Relaxed crystal structures

Sc2PbN (P63/mmc), relaxed in r2SCAN:
{"group": "P6_3/mmc", "cell": {"a": 3.331, "c": 14.558}, "sites": [["Sc", "4f", "1/3", "2/3", 0.5799], ["Pb", "2c", "1/3", "2/3", 0.25], ["N", "2a", 0, 0, 0]]}

Ti2InN (P63/mmc), relaxed in r2SCAN:
{"group": "P6_3/mmc", "cell": {"a": 3.072, "c": 14.001}, "sites": [["Ti", "4f", "1/3", "2/3", 0.5795], ["In", "2c", "1/3", "2/3", 0.25], ["N", "2a", 0, 0, 0]]}

Ti2ZnN (Cmcm), relaxed in r2SCAN:
{"group": "Cmcm", "cell": {"a": 2.991, "b": 16.232, "c": 4.145}, "sites": [["Ti", "4c", 0, 0.7889, 0.25], ["Ti", "4c", 0, 0.6121, 0.25], ["Zn", "4c", 0, 0.9597, 0.25], ["N", "4c", 0, 0.1997, 0.25]]}

Ti2SnN (P63/mmc), relaxed in r2SCAN:
{"group": "P6_3/mmc", "cell": {"a": 3.161, "c": 13.395}, "sites": [["Ti", "4f", "1/3", "2/3", 0.5779], ["Sn", "2c", "1/3", "2/3", 0.25], ["N", "2a", 0, 0, 0]]}

Sn (I41/amd), relaxed in r2SCAN:
{"group": "I4_1/amd", "origin": 1, "cell": {"a": 5.881, "c": 3.19}, "sites": [["Sn", "4a", 0, 0, 0]]}

Ti2PbN (P63/mmc), relaxed in r2SCAN:
{"group": "P6_3/mmc", "cell": {"a": 3.222, "c": 13.518}, "sites": [["Ti", "4f", "1/3", "2/3", 0.5736], ["Pb", "2c", "1/3", "2/3", 0.25], ["N", "2a", 0, 0, 0]]}

Ti2GeN (P63/mmc), relaxed in r2SCAN:
{"group": "P6_3/mmc", "cell": {"a": 3.022, "c": 12.888}, "sites": [["Ti", "4f", "1/3", "2/3", 0.5895], ["Ge", "2c", "1/3", "2/3", 0.25], ["N", "2a", 0, 0, 0]]}

Ti2AuN (P63/mmc), relaxed in r2SCAN:
{"group": "P6_3/mmc", "cell": {"a": 3.025, "c": 13.46}, "sites": [["Ti", "4f", "1/3", "2/3", 0.584], ["Au", "2c", "1/3", "2/3", 0.25], ["N", "2a", 0, 0, 0]]}

NaBa2N (P63/mmc), relaxed in r2SCAN:
{"group": "P6_3/mmc", "cell": {"a": 3.98, "c": 21.359}, "sites": [["Ba", "4f", "1/3", "2/3", 0.5701], ["Na", "2c", "1/3", "2/3", 0.25], ["N", "2a", 0, 0, 0]]}

La2MgN (Cmcm), relaxed in r2SCAN:
{"group": "Cmcm", "cell": {"a": 3.581, "b": 21.035, "c": 5.355}, "sites": [["La", "4c", 0, 0.7886, 0.25], ["La", "4c", 0, 0.6186, 0.25], ["Mg", "4c", 0, 0.9609, 0.25], ["N", "4c", 0, 0.2023, 0.25]]}

Ti2SnN (R-3m), relaxed in r2SCAN:
{"group": "R-3m", "cell": {"a": 3.172, "c": 20.226}, "sites": [["Ti", "6c", 0, 0, 0.283], ["Sn", "3b", 0, 0, 0.5], ["N", "3a", 0, 0, 0]]}

Zr2TiN (Cmcm), relaxed in r2SCAN:
{"group": "Cmcm", "cell": {"a": 3.184, "b": 18.179, "c": 4.598}, "sites": [["Zr", "4c", 0, 0.7897, 0.25], ["Zr", "4c", 0, 0.615, 0.25], ["Ti", "4c", 0, 0.9691, 0.25], ["N", "4c", 0, 0.2035, 0.25]]}
